Relaxed structures from a DFT study of Zr on Y's site in Y2O3 (Ia-3)

They can include metastable forms and reference structures, such as a clean host or a free molecule. Learned potentials proposed many of the starting structures, and made any amorphous part.

A periodic cell (O96Y63Zr, charge +1), relaxed in HSE06:
160
Lattice="0 -10.5872 -10.5872 10.5872 0 10.5872 -10.5872 -10.5872 0" pbc="T T T"
O -1.597 -11.856 -9.428
O -4.134 -14.289 -9.321
O -6.565 -17.062 -8.977
Y -7.949 -18.52 -7.935
Y -4.95 -15.879 -7.939
Y -2.647 -13.235 -7.942
Y -0.343 -10.587 -7.94
O -6.566 -14.725 -6.902
O -4.022 -11.748 -6.899
O 1.29 -9.428 -6.894
O -6.354 -19.68 -6.637
O -4.146 -17.486 -6.561
O -1.155 -12.194 -6.567
O -8.97 -17.158 -6.452
O -3.69 -14.614 -6.455
O -1.597 -9.319 -6.452
Y -5.293 -13.233 -5.641
Y -0.004 -7.94 -5.636
Y -2.647 -16.225 -5.29
Y -7.94 -15.529 -5.291
Y -2.646 -10.935 -5.295
Y 2.644 -10.247 -5.288
Y 0 -13.235 -4.951
Y -5.274 -18.529 -4.942
O 1.628 -11.861 -4.157
O -3.683 -19.899 -4.131
O -6.894 -17.159 -4.148
O -1.602 -14.612 -4.139
O -3.688 -9.319 -4.125
O -1.159 -17.483 -4.023
O -6.454 -14.276 -4.02
O -4.135 -12.192 -4.022
O 1.164 -8.989 -4.028
O -1.163 -6.9 -4.022
O -4.027 -17.046 -3.69
O -9.319 -14.717 -3.686
O 1.274 -14.724 -3.695
O -1.261 -11.749 -3.694
O 4.027 -9.428 -3.716
Y -2.641 -13.235 -2.653
Y -2.641 -18.527 -2.64
Y -5.641 -15.881 -2.646
Y -0.342 -15.881 -2.647
Y -7.942 -13.234 -2.645
Y 2.65 -13.237 -2.645
Y -4.946 -10.589 -2.646
Y 0.346 -10.588 -2.646
Y 5.641 -10.586 -2.646
Y -2.648 -7.941 -2.642
Y 2.646 -7.94 -2.648
Y -0.347 -5.294 -2.646
O -1.261 -20.013 -1.599
O 1.274 -17.039 -1.598
O -4.027 -14.716 -1.603
O -6.56 -11.747 -1.576
O 4.025 -11.744 -1.61
O -1.276 -9.443 -1.596
O 1.268 -6.458 -1.606
O -1.159 -14.279 -1.27
O -9.423 -12.185 -1.264
O 1.16 -12.195 -1.278
O 6.452 -8.983 -1.27
O 4.133 -6.898 -1.273
O -1.163 -3.688 -1.271
O -1.601 -17.15 -1.154
O 3.691 -14.614 -1.162
O -3.683 -11.862 -1.162
O 6.899 -11.856 -1.168
O 1.602 -9.318 -1.161
O -4.135 -8.993 -1.239
O -1.604 -6.568 -1.157
O -6.893 -14.602 -1.144
Y -5.274 -13.233 -0.351
Y 0 -18.527 -0.342
Y 5.296 -13.234 -0.348
Y -0.006 -7.944 -0.342
Y 2.648 -16.227 0
Y -2.646 -15.537 -0.003
Y -7.944 -10.928 -0.004
Y 2.648 -10.933 0
Y -2.655 -10.253 0.001
Y 7.941 -10.24 0.002
Y 2.647 -5.645 -0.002
Y -2.647 -4.955 -0.002
Y 0.002 -13.234 0.342
Y 5.294 -7.942 0.348
Y -0.004 -2.648 0.343
Y -5.302 -7.946 0.359
O 1.6 -14.616 1.158
O -1.608 -11.857 1.154
O -6.855 -9.381 1.247
O 3.687 -9.317 1.159
O -3.694 -6.599 1.158
O 6.898 -6.561 1.163
O 1.618 -4.017 1.159
O 1.174 -17.501 1.281
O -4.146 -14.276 1.268
O 4.134 -12.194 1.268
O -6.354 -12.081 1.345
O -1.201 -8.986 1.275
O 9.432 -8.981 1.275
O 1.152 -6.9 1.271
O -1.281 -14.713 1.611
O 1.264 -11.745 1.603
O 6.565 -9.427 1.606
O 4.022 -6.45 1.609
O -1.267 -4.139 1.601
O 1.29 -1.16 1.602
O -4.118 -9.518 1.689
Y -2.656 -13.229 2.622
Y 2.646 -13.232 2.646
Zr -5.664 -10.587 2.647
Y -0.353 -10.587 2.647
Y 4.947 -10.587 2.647
Y 2.646 -7.943 2.649
Y 7.941 -7.94 2.649
Y 0.344 -5.298 2.644
Y 5.638 -5.296 2.646
Y 2.638 -2.654 2.643
Y 0.344 -15.877 2.65
Y -2.656 -7.946 2.673
O -4.119 -11.657 3.605
O 1.264 -9.43 3.691
O -1.281 -6.462 3.683
O 9.32 -6.449 3.693
O 4.022 -4.113 3.684
O 1.152 -14.275 4.023
O -1.201 -12.188 4.02
O 4.134 -8.981 4.026
O 6.453 -6.886 4.028
O 1.174 -3.674 4.014
O 3.732 -1.206 4.048
O 3.687 -11.858 4.135
O -1.608 -9.318 4.14
O 1.6 -6.559 4.136
O 6.893 -3.988 4.137
Y 5.285 -2.641 4.935
Y 0.002 -7.94 4.952
Y -2.655 -10.922 5.293
Y 2.648 -10.241 5.295
Y 7.94 -5.633 5.296
Y 2.648 -4.948 5.294
Y -0.006 -13.23 5.637
Y 5.296 -7.941 5.642
O 1.602 -11.857 6.455
O 3.691 -6.56 6.456
O 8.983 -4.02 6.452
O 6.452 -1.595 6.533
O 1.16 -8.98 6.572
O 4.141 -3.679 6.551
O -1.276 -11.731 6.89
O 4.025 -9.431 6.904
O 6.565 -6.453 6.903
Y 0.346 -10.587 7.94
Y 2.65 -7.937 7.939
Y 4.95 -5.294 7.941
Y 7.939 -2.647 7.936
O 6.565 -4.134 8.979
O 4.141 -6.909 9.331
O 1.628 -9.314 9.452

A periodic cell (O96Y63Zr, net moment 1 μB), relaxed in HSE06:
160
Lattice="0 -10.5872 -10.5872 10.5872 0 10.5872 -10.5872 -10.5872 0" pbc="T T T"
O -1.578 -11.865 -9.424
O -4.136 -14.284 -9.323
O -6.558 -17.039 -8.991
Y -7.936 -18.519 -7.945
Y -4.947 -15.885 -7.941
Y -2.656 -13.239 -7.945
Y -0.312 -10.63 -7.893
O -6.565 -14.724 -6.9
O -4.037 -11.75 -6.903
O 1.266 -9.376 -6.923
O -6.457 -19.597 -6.571
O -4.14 -17.492 -6.564
O -1.212 -12.217 -6.56
O -8.978 -17.138 -6.456
O -3.696 -14.615 -6.457
O -1.598 -9.329 -6.447
Y -5.296 -13.236 -5.642
Y 0 -7.933 -5.647
Y -2.648 -16.222 -5.29
Y -7.941 -15.531 -5.294
Y -2.655 -10.941 -5.294
Y 2.6 -10.276 -5.336
Y 0.042 -13.187 -4.982
Y -5.305 -18.541 -4.95
O -3.692 -19.903 -4.132
O -6.901 -17.153 -4.135
O -1.594 -14.6 -4.148
O 1.629 -11.853 -4.082
O -3.693 -9.321 -4.133
O -1.162 -17.482 -4.022
O -6.454 -14.274 -4.022
O -4.137 -12.194 -4.02
O 1.153 -8.989 -4.035
O -1.161 -6.895 -4.027
O -4.029 -17.039 -3.687
O -9.318 -14.718 -3.688
O 1.278 -14.718 -3.716
O -1.259 -11.741 -3.695
O 4.012 -9.442 -3.7
Y -0.344 -15.87 -2.66
Y -7.942 -13.231 -2.65
Y -2.642 -13.235 -2.652
Y -2.643 -7.945 -2.651
Y 2.647 -7.946 -2.652
Y -0.346 -5.295 -2.651
Y -2.651 -18.524 -2.643
Y -5.644 -15.881 -2.645
Y 2.651 -13.239 -2.637
Y -4.947 -10.591 -2.64
Y 0.353 -10.588 -2.639
Y 5.634 -10.584 -2.646
O -1.271 -20.013 -1.601
O 1.271 -17.034 -1.611
O -4.035 -14.715 -1.596
O 4.027 -11.751 -1.598
O -6.563 -11.747 -1.58
O -1.266 -9.427 -1.601
O 1.274 -6.439 -1.596
O -1.159 -14.274 -1.272
O -9.432 -12.194 -1.271
O 1.163 -12.197 -1.257
O -4.131 -8.984 -1.271
O 6.451 -8.981 -1.264
O 4.128 -6.889 -1.259
O -1.153 -3.693 -1.271
O -1.606 -17.145 -1.158
O -6.908 -14.605 -1.158
O 3.697 -14.617 -1.158
O 6.904 -11.858 -1.153
O 1.607 -9.314 -1.156
O -1.604 -6.565 -1.163
O -3.698 -11.862 -1.145
Y -0.003 -18.527 -0.341
Y -5.314 -13.242 -0.321
Y 5.297 -13.235 -0.347
Y 0.004 -7.934 -0.347
Y 2.647 -16.228 -0.004
Y -2.649 -15.531 0
Y -7.945 -10.943 -0.001
Y 2.648 -10.936 0.003
Y -2.643 -10.241 -0.001
Y 7.953 -10.243 0.011
Y 2.654 -5.615 0.021
Y -2.645 -4.952 -0.003
Y -5.29 -7.942 0.342
Y 0.006 -2.659 0.347
Y 0 -13.233 0.35
Y 5.293 -7.939 0.35
O 1.606 -14.61 1.157
O -1.606 -11.857 1.163
O -6.892 -9.326 1.151
O 3.686 -9.316 1.16
O -3.685 -6.568 1.157
O 6.889 -6.553 1.166
O 1.65 -3.959 1.248
O 1.163 -17.479 1.266
O -4.135 -14.267 1.276
O -6.542 -12.237 1.335
O 4.136 -12.193 1.271
O -1.153 -8.978 1.272
O 9.442 -8.993 1.281
O 1.159 -6.874 1.269
O -1.272 -14.721 1.607
O 1.269 -11.744 1.61
O -4.022 -9.435 1.601
O 6.565 -9.428 1.608
O 4.018 -6.452 1.614
O -1.261 -4.143 1.598
O 1.302 -1.205 1.598
Y 0.348 -15.878 2.646
Y -2.643 -13.233 2.65
Y 2.646 -13.234 2.647
Y -5.641 -10.593 2.635
Y -0.348 -10.586 2.649
Y 4.943 -10.587 2.647
Y -2.647 -7.94 2.649
Y 2.644 -7.944 2.648
Y 7.945 -7.946 2.646
Y 5.615 -5.273 2.64
Y 0.356 -5.294 2.651
Zr 2.55 -2.55 2.744
O 3.959 -4.046 3.643
O -4.022 -11.743 3.687
O 1.267 -9.426 3.689
O 9.314 -6.45 3.687
O -1.269 -6.449 3.691
O 1.157 -14.271 4.024
O -1.161 -12.192 4.027
O 4.13 -8.982 4.024
O 6.439 -6.89 4.019
O 1.204 -3.696 3.992
O 3.684 -11.857 4.137
O -1.606 -9.316 4.138
O 1.607 -6.565 4.138
O 6.874 -4.025 4.134
O 3.696 -1.302 4.089
Y 5.294 -2.643 4.938
Y -0.003 -7.938 4.95
Y -2.65 -10.931 5.297
Y 2.644 -10.239 5.295
Y 7.933 -5.641 5.29
Y 2.658 -4.946 5.288
Y -0.002 -13.232 5.642
Y 5.295 -7.945 5.64
O 3.693 -6.565 6.446
O 8.978 -4.021 6.446
O 1.604 -11.854 6.455
O 1.156 -8.981 6.565
O 4.142 -3.695 6.555
O 6.449 -1.602 6.563
O -1.271 -11.743 6.9
O 4.021 -9.435 6.903
O 6.565 -6.457 6.897
Y 0.343 -10.584 7.943
Y 2.644 -7.941 7.941
Y 4.951 -5.297 7.938
Y 7.94 -2.645 7.941
O 6.567 -4.137 8.979
O 4.137 -6.903 9.313
O 1.602 -9.318 9.432

A periodic cell (O96Y63Zr, charge -1), relaxed in HSE06:
160
Lattice="0 -10.5872 -10.5872 10.5872 0 10.5872 -10.5872 -10.5872 0" pbc="T T T"
O -4.049 -14.119 -9.391
O -1.569 -11.832 -9.417
O -6.547 -17.186 -8.895
Y -5.038 -15.769 -8.079
Y -7.954 -18.559 -7.926
Y -2.626 -13.203 -7.937
Y -0.34 -10.573 -7.938
O -4.011 -11.728 -6.887
O 1.261 -9.45 -6.865
O -6.556 -14.746 -6.804
O -4.139 -17.504 -6.557
O -1.149 -12.169 -6.555
O -6.454 -19.603 -6.54
O -3.696 -14.592 -6.498
O -8.994 -17.168 -6.434
O -1.612 -9.309 -6.447
Y -5.295 -13.236 -5.635
Y -0.003 -7.941 -5.627
Y -2.68 -16.222 -5.327
Y -7.948 -15.546 -5.284
Y -2.647 -10.923 -5.287
Y 2.652 -10.245 -5.28
Y -0.013 -13.236 -4.953
Y -5.284 -18.537 -4.946
O 1.585 -11.849 -4.151
O -3.688 -19.919 -4.117
O -6.898 -17.166 -4.121
O -1.622 -14.604 -4.148
O -3.689 -9.305 -4.129
O -1.165 -17.481 -4.035
O -6.449 -14.271 -3.998
O -4.138 -12.183 -4.018
O 1.156 -8.977 -4.01
O -1.165 -6.898 -4.015
O -4.027 -17.037 -3.688
O -9.324 -14.718 -3.679
O 1.262 -14.716 -3.715
O -1.276 -11.743 -3.682
O 4.016 -9.463 -3.646
Y -2.651 -13.237 -2.651
Y 2.646 -13.217 -2.692
Y -2.644 -18.526 -2.647
Y -5.643 -15.886 -2.645
Y -0.337 -15.884 -2.649
Y -7.943 -13.236 -2.647
Y -4.949 -10.583 -2.643
Y 0.339 -10.583 -2.647
Y 5.656 -10.638 -2.59
Y -2.655 -7.932 -2.635
Y 2.654 -7.947 -2.641
Y -0.356 -5.285 -2.647
O -1.248 -19.989 -1.607
O 1.278 -17.028 -1.62
O -4.029 -14.721 -1.606
O -6.563 -11.747 -1.606
O -1.272 -9.42 -1.604
O 1.265 -6.451 -1.604
O 4.07 -11.876 -1.538
O 3.637 -14.603 -1.278
O -1.166 -14.269 -1.279
O -9.436 -12.193 -1.274
O 1.164 -12.185 -1.291
O -4.132 -8.987 -1.266
O 6.452 -8.966 -1.26
O 4.132 -6.897 -1.26
O -1.183 -3.689 -1.27
O -1.601 -17.139 -1.158
O -6.904 -14.612 -1.151
O -3.687 -11.857 -1.153
O 7.006 -11.796 -1.198
O 1.607 -9.322 -1.152
O -1.613 -6.551 -1.156
Y 0.035 -18.491 -0.344
Y -5.295 -13.236 -0.349
Y -0.004 -7.937 -0.346
Zr 5.074 -13.513 -0.179
Y -2.647 -15.53 -0.004
Y -7.94 -10.939 -0.002
Y 2.663 -10.94 -0.016
Y -2.645 -10.236 0.008
Y 7.955 -10.232 -0.006
Y 2.645 -5.642 0
Y -2.651 -4.917 0.001
Y 2.782 -16.151 0.117
Y -0.003 -13.232 0.336
Y -0.005 -2.637 0.344
Y -5.296 -7.946 0.365
Y 5.3 -7.939 0.351
O 1.503 -14.627 1.141
O 4.23 -12.167 1.195
O -1.599 -11.851 1.161
O -6.9 -9.356 1.164
O 3.692 -9.318 1.154
O 6.899 -6.555 1.16
O -3.692 -6.526 1.15
O 1.599 -4.023 1.151
O 1.186 -17.481 1.289
O -4.142 -14.271 1.268
O -6.452 -12.206 1.27
O -1.155 -8.982 1.27
O 9.453 -8.953 1.282
O 1.16 -6.901 1.267
O -1.298 -14.724 1.608
O 1.313 -11.758 1.577
O -4.023 -9.427 1.608
O 6.574 -9.412 1.614
O 4.022 -6.453 1.608
O -1.265 -4.129 1.606
O 1.275 -1.157 1.604
Y 2.75 -13.354 2.54
Y 0.335 -15.884 2.648
Y -2.645 -13.232 2.642
Y -5.644 -10.593 2.65
Y -0.325 -10.597 2.639
Y 4.966 -10.587 2.639
Y 2.648 -7.947 2.643
Y 7.948 -7.934 2.646
Y 0.343 -5.296 2.641
Y 5.642 -5.293 2.644
Y 2.643 -2.648 2.641
Y -2.67 -7.916 2.657
O -4.023 -11.746 3.687
O 1.277 -9.431 3.685
O -1.27 -6.449 3.683
O 9.31 -6.449 3.702
O 4.019 -4.14 3.671
O 1.176 -14.298 4.012
O -1.155 -12.194 4.017
O 4.141 -8.983 4.02
O 6.447 -6.895 4.029
O 1.15 -3.69 4.013
O 3.711 -11.871 4.089
O -1.6 -9.321 4.13
O 1.603 -6.568 4.126
O 6.898 -4.024 4.129
O 3.682 -1.28 4.135
Y -0.005 -7.943 4.946
Y 5.294 -2.649 4.935
Y -2.647 -10.933 5.297
Y 2.655 -10.26 5.278
Y 7.94 -5.634 5.296
Y 2.639 -4.948 5.278
Y 0.006 -13.241 5.626
Y 5.288 -7.943 5.64
O 1.61 -11.862 6.447
O 3.686 -6.565 6.446
O 8.977 -4.024 6.454
O 4.128 -3.694 6.522
O 1.164 -8.985 6.557
O 6.443 -1.615 6.557
O -1.27 -11.75 6.894
O 4.025 -9.432 6.892
O 6.564 -6.432 6.911
Y 0.344 -10.58 7.936
Y 4.924 -5.297 7.921
Y 2.638 -7.921 7.96
Y 7.904 -2.615 7.972
O 6.432 -4.071 9.081
O 4.152 -6.889 9.331
O 1.615 -9.318 9.428

A periodic cell (O96Y63Zr, charge +1), relaxed in DD-r2SCAN (26.7% exact exchange):
160
Lattice="0 -10.5661 -10.5661 10.5661 0 10.5661 -10.5661 -10.5661 0" pbc="T T T"
O -1.594 -11.832 -9.409
O -4.127 -14.26 -9.302
O -6.553 -17.028 -8.959
Y -7.933 -18.483 -7.918
Y -4.942 -15.847 -7.923
Y -2.642 -13.208 -7.926
Y -0.341 -10.566 -7.924
O -6.554 -14.695 -6.888
O -4.015 -11.724 -6.885
O 1.287 -9.409 -6.881
O -6.341 -19.64 -6.623
O -1.154 -12.17 -6.554
O -4.139 -17.451 -6.548
O -8.953 -17.123 -6.439
O -3.683 -14.585 -6.443
O -1.594 -9.3 -6.439
Y -5.284 -13.207 -5.628
Y -0.004 -7.924 -5.622
Y -2.643 -16.19 -5.28
Y -7.925 -15.5 -5.28
Y -2.641 -10.911 -5.284
Y 2.638 -10.228 -5.278
Y -5.265 -18.492 -4.934
Y -0.001 -13.209 -4.943
O -3.676 -19.86 -4.123
O -6.881 -17.125 -4.14
O -1.6 -14.583 -4.13
O 1.624 -11.838 -4.149
O -3.681 -9.301 -4.117
O -1.158 -17.448 -4.015
O -6.442 -14.248 -4.012
O -4.128 -12.168 -4.014
O 1.162 -8.972 -4.021
O -1.161 -6.886 -4.014
O -4.02 -17.012 -3.682
O -9.302 -14.687 -3.679
O 1.27 -14.694 -3.687
O -1.259 -11.726 -3.687
O 4.018 -9.409 -3.709
Y -2.637 -18.489 -2.635
Y -5.629 -15.849 -2.641
Y -0.341 -15.849 -2.641
Y -7.926 -13.207 -2.64
Y -2.637 -13.209 -2.647
Y 2.643 -13.211 -2.639
Y -4.939 -10.568 -2.641
Y 0.343 -10.567 -2.641
Y 5.627 -10.564 -2.641
Y -2.644 -7.925 -2.636
Y 2.64 -7.925 -2.642
Y -0.345 -5.283 -2.641
O -1.259 -19.972 -1.595
O 1.27 -17.004 -1.595
O -4.02 -14.686 -1.6
O -6.548 -11.723 -1.573
O 4.016 -11.721 -1.607
O -1.274 -9.424 -1.593
O 1.265 -6.445 -1.603
O -1.158 -14.25 -1.267
O -9.404 -12.16 -1.261
O 1.156 -12.17 -1.275
O 6.439 -8.964 -1.267
O 4.124 -6.884 -1.27
O -1.161 -3.68 -1.268
O -1.6 -17.115 -1.152
O 3.683 -14.585 -1.159
O -3.676 -11.838 -1.159
O 6.885 -11.831 -1.165
O 1.598 -9.299 -1.159
O -4.128 -8.974 -1.237
O -1.602 -6.554 -1.155
O -6.881 -14.573 -1.142
Y -0.001 -18.489 -0.339
Y -5.265 -13.206 -0.347
Y 5.285 -13.207 -0.345
Y -0.007 -7.929 -0.34
Y 2.642 -16.192 0.001
Y -2.643 -15.508 -0.002
Y -7.928 -10.904 -0.004
Y 2.641 -10.91 0
Y -2.651 -10.234 0.002
Y 7.925 -10.221 0.002
Y 2.641 -5.632 -0.002
Y -2.643 -4.946 -0.001
Y 0.001 -13.208 0.34
Y 5.282 -7.925 0.346
Y -0.004 -2.642 0.341
Y -5.293 -7.931 0.356
O 1.596 -14.587 1.156
O -1.607 -11.833 1.153
O -6.841 -9.364 1.247
O 3.678 -9.298 1.157
O -3.688 -6.586 1.155
O 6.883 -6.547 1.161
O 1.614 -4.009 1.157
O 1.171 -17.466 1.279
O -4.139 -14.247 1.266
O 4.125 -12.17 1.266
O -6.341 -12.058 1.341
O -1.199 -8.968 1.272
O 9.412 -8.962 1.272
O 1.149 -6.886 1.268
O -1.279 -14.684 1.609
O 1.26 -11.721 1.601
O 6.551 -9.408 1.604
O 4.013 -6.437 1.606
O -1.266 -4.13 1.598
O 1.287 -1.157 1.599
O -4.11 -9.498 1.686
Y 0.341 -15.846 2.645
Y -2.653 -13.202 2.618
Y 2.64 -13.205 2.641
Zr -5.651 -10.566 2.642
Y -0.351 -10.566 2.642
Y 4.938 -10.566 2.642
Y 2.64 -7.927 2.643
Y 7.924 -7.924 2.644
Y 0.341 -5.286 2.639
Y 5.624 -5.285 2.641
Y 2.633 -2.649 2.636
Y -2.653 -7.93 2.666
O -4.11 -11.634 3.599
O 1.26 -9.411 3.684
O -1.279 -6.448 3.675
O 9.3 -6.436 3.686
O 4.014 -4.104 3.677
O 1.149 -14.246 4.016
O -1.199 -12.164 4.012
O 4.125 -8.963 4.019
O 6.439 -6.872 4.02
O 1.171 -3.666 4.006
O 3.725 -1.201 4.038
O 3.678 -11.834 4.127
O -1.607 -9.299 4.132
O 1.596 -6.545 4.128
O 6.878 -3.98 4.129
Y 0.001 -7.924 4.944
Y 5.273 -2.635 4.928
Y -2.651 -10.898 5.282
Y 2.642 -10.222 5.284
Y 7.923 -5.619 5.286
Y 2.642 -4.94 5.283
Y -0.007 -13.203 5.624
Y 5.285 -7.925 5.629
O 1.598 -11.833 6.443
O 3.683 -6.547 6.443
O 8.964 -4.012 6.439
O 4.132 -3.671 6.538
O 6.438 -1.592 6.521
O 1.156 -8.962 6.559
O -1.274 -11.708 6.877
O 4.016 -9.411 6.891
O 6.551 -6.44 6.889
Y 0.343 -10.565 7.925
Y 2.643 -7.921 7.923
Y 4.941 -5.283 7.925
Y 7.922 -2.641 7.92
O 6.551 -4.126 8.961
O 4.132 -6.895 9.312
O 1.624 -9.294 9.434

A periodic cell (O96Y63Zr, net moment 1 μB), relaxed in DD-r2SCAN (26.7% exact exchange):
160
Lattice="0 -10.5661 -10.5661 10.5661 0 10.5661 -10.5661 -10.5661 0" pbc="T T T"
O -1.579 -11.84 -9.407
O -4.128 -14.254 -9.304
O -6.546 -17.005 -8.971
Y -7.92 -18.483 -7.928
Y -4.939 -15.852 -7.925
Y -2.649 -13.212 -7.929
Y -0.313 -10.603 -7.888
O -6.551 -14.694 -6.886
O -4.027 -11.726 -6.889
O 1.265 -9.368 -6.906
O -6.442 -19.554 -6.557
O -4.132 -17.456 -6.55
O -1.199 -12.189 -6.548
O -8.96 -17.106 -6.443
O -3.687 -14.585 -6.443
O -1.596 -9.309 -6.436
Y -5.285 -13.209 -5.629
Y 0.001 -7.92 -5.633
Y -2.643 -16.189 -5.28
Y -7.925 -15.502 -5.283
Y -2.647 -10.917 -5.284
Y 2.606 -10.254 -5.32
Y 0.037 -13.172 -4.97
Y -5.293 -18.501 -4.94
O -3.685 -19.863 -4.123
O -6.888 -17.118 -4.125
O -1.591 -14.571 -4.139
O 1.623 -11.832 -4.084
O -3.684 -9.303 -4.125
O -1.16 -17.448 -4.013
O -6.441 -14.245 -4.014
O -4.129 -12.17 -4.012
O 1.153 -8.971 -4.026
O -1.158 -6.883 -4.02
O -4.022 -17.004 -3.679
O -9.3 -14.689 -3.681
O 1.274 -14.691 -3.704
O -1.257 -11.72 -3.687
O 4.005 -9.422 -3.692
Y -0.343 -15.84 -2.651
Y -2.646 -18.487 -2.637
Y -5.632 -15.848 -2.638
Y -7.926 -13.204 -2.645
Y -2.639 -13.208 -2.644
Y 2.645 -13.213 -2.634
Y -4.939 -10.57 -2.635
Y 0.35 -10.567 -2.636
Y 5.622 -10.563 -2.64
Y -2.638 -7.929 -2.646
Y 2.641 -7.928 -2.644
Y -0.344 -5.285 -2.646
O -1.27 -19.973 -1.599
O 1.267 -17.001 -1.606
O -4.028 -14.685 -1.591
O -6.55 -11.723 -1.579
O 4.018 -11.727 -1.596
O -1.264 -9.409 -1.599
O 1.271 -6.426 -1.592
O -1.158 -14.245 -1.268
O -9.414 -12.17 -1.271
O 1.16 -12.173 -1.257
O -4.123 -8.966 -1.269
O 6.437 -8.963 -1.261
O 4.119 -6.875 -1.255
O -1.152 -3.686 -1.269
O -1.604 -17.111 -1.154
O -6.895 -14.575 -1.155
O 3.688 -14.587 -1.155
O 6.89 -11.834 -1.151
O 1.604 -9.296 -1.154
O -1.601 -6.552 -1.16
O -3.691 -11.838 -1.143
Y -0.003 -18.489 -0.339
Y -5.306 -13.213 -0.316
Y 5.286 -13.209 -0.344
Y 0.003 -7.918 -0.344
Y 2.642 -16.194 -0.003
Y -2.645 -15.501 0.002
Y -7.93 -10.918 -0.001
Y 2.642 -10.912 0.002
Y -2.637 -10.223 -0.001
Y 7.934 -10.224 0.01
Y 2.646 -5.6 0.023
Y -2.64 -4.943 -0.003
Y 0 -13.208 0.347
Y -5.28 -7.926 0.34
Y 5.281 -7.921 0.349
Y 0.005 -2.652 0.344
O -6.879 -9.306 1.15
O 1.603 -14.581 1.156
O -1.602 -11.833 1.161
O 3.679 -9.298 1.158
O -3.678 -6.554 1.156
O 6.874 -6.539 1.165
O 1.639 -3.954 1.243
O 1.16 -17.446 1.265
O -4.128 -14.238 1.275
O -6.526 -12.206 1.33
O 4.127 -12.169 1.268
O -1.151 -8.96 1.27
O 9.422 -8.975 1.278
O 1.156 -6.863 1.266
O -1.269 -14.692 1.604
O 1.267 -11.721 1.606
O -4.014 -9.415 1.598
O 6.551 -9.409 1.605
O 4.008 -6.439 1.612
O -1.261 -4.134 1.596
O 1.294 -1.198 1.588
Y 0.346 -15.848 2.641
Y -2.638 -13.207 2.646
Y 2.641 -13.208 2.642
Y -5.627 -10.572 2.631
Y -0.346 -10.566 2.644
Y 4.936 -10.566 2.642
Y -2.642 -7.924 2.644
Y 2.637 -7.929 2.643
Y 7.927 -7.928 2.642
Y 0.351 -5.284 2.647
Y 5.6 -5.261 2.637
Zr 2.549 -2.549 2.734
O 3.954 -4.041 3.644
O -4.012 -11.719 3.68
O 1.264 -9.409 3.682
O -1.268 -6.437 3.685
O 9.295 -6.438 3.679
O 1.155 -14.244 4.016
O -1.158 -12.168 4.019
O 4.122 -8.964 4.017
O 6.426 -6.876 4.012
O 1.197 -3.696 3.989
O 3.677 -11.834 4.128
O -1.604 -9.298 4.129
O 1.604 -6.554 4.131
O 6.863 -4.017 4.127
O 3.695 -1.295 4.086
Y -0.003 -7.923 4.943
Y 5.284 -2.637 4.932
Y -2.644 -10.907 5.286
Y 2.639 -10.221 5.284
Y 7.918 -5.628 5.28
Y 2.652 -4.94 5.278
Y -0.001 -13.206 5.629
Y 5.284 -7.93 5.627
O 1.601 -11.83 6.441
O 3.685 -6.553 6.435
O 8.96 -4.014 6.434
O 4.133 -3.687 6.544
O 1.154 -8.963 6.552
O 6.437 -1.599 6.551
O -1.269 -11.721 6.887
O 4.014 -9.416 6.889
O 6.552 -6.444 6.884
Y 0.34 -10.563 7.927
Y 2.639 -7.925 7.925
Y 4.943 -5.287 7.923
Y 7.924 -2.64 7.925
O 6.553 -4.128 8.961
O 4.128 -6.889 9.296
O 1.598 -9.299 9.413
